Relaxed structures from a DFT study of these cases:
- solid Co(C5H5)2; molecular crystal, 2 formula units per primitive cell, hypothetical packing copied from the Fe analogue
- gaseous Co(C5H5)2; 2 formula units per primitive cell, hypothetical packing copied from the Fe analogue

They can include metastable forms, forms that only their symmetry keeps from distorting, and reference structures, such as a clean host or a free molecule. Many lattices were held, and may come from another functional.

The crystal (Co(C5H5)2, net moment 2 μB), relaxed in rev-vdW-DF2 with the lattice free:
{"group": "P2_1/c", "cell": {"a": 5.666, "b": 8.088, "c": 9.842, "beta": 122.83}, "sites": [["C", "4e", 0.0797, 0.0526, 0.8208], ["C", "4e", 0.1956, 0.1751, 0.9488], ["C", "4e", 0.238, 0.0561, 0.7487], ["C", "4e", 0.4221, 0.2439, 0.4529], ["C", "4e", 0.4607, 0.1748, 0.8367], ["Co", "2b", 0.5, 0, 0], ["H", "4e", 0.0954, 0.03, 0.2123], ["H", "4e", 0.1193, 0.2014, 0.027], ["H", "4e", 0.2088, 0.5235, 0.1515], ["H", "4e", 0.3778, 0.7037, 0.6875], ["H", "4e", 0.4422, 0.6486, 0.9622]]}

A free molecule (10 C, 1 Co and 10 H atoms, net moment 1 μB), relaxed in rev-vdW-DF2:
21
pbc="F F F"
H -1.664 -1.793 -1.448
H 1.013 -2.137 -1.649
H -2.19 0.863 -1.595
H 2.138 0.323 -1.813
H 0.16 2.174 -1.887
H 2.19 -0.863 1.595
H 1.664 1.793 1.448
H -0.16 -2.174 1.887
H -1.013 2.137 1.649
H -2.138 -0.323 1.813
C -0.921 -1.009 -1.573
C 0.478 -1.192 -1.692
C -1.202 0.411 -1.651
C 1.071 0.115 -1.755
C 0.025 1.098 -1.818
C 1.202 -0.411 1.651
C 0.921 1.009 1.573
C -0.025 -1.098 1.818
C -0.478 1.192 1.692
C -1.071 -0.115 1.755
Co 0 0 0

A free molecule (10 C, 1 Co and 10 H atoms, net moment 1 μB), relaxed in rev-vdW-DF2:
21
pbc="F F F"
H 1.825 -1.978 0.919
H 2.365 0.625 1.449
H 0.975 -2.16 -1.645
H 1.853 2.067 -0.784
H 0.887 0.356 -2.65
H -0.77 1.058 2.525
H -1.379 2.513 0.325
H -1.311 -1.546 1.995
H -2.187 0.779 -1.596
H -2.257 -1.714 -0.536
C 1.717 -1.155 0.215
C 2.006 0.236 0.499
C 1.287 -1.255 -1.13
C 1.753 0.991 -0.672
C 1.221 0.083 -1.651
C -1.165 0.674 1.587
C -1.497 1.439 0.443
C -1.455 -0.718 1.303
C -1.904 0.514 -0.579
C -1.964 -0.807 -0.015
Co 0 0 -0.001
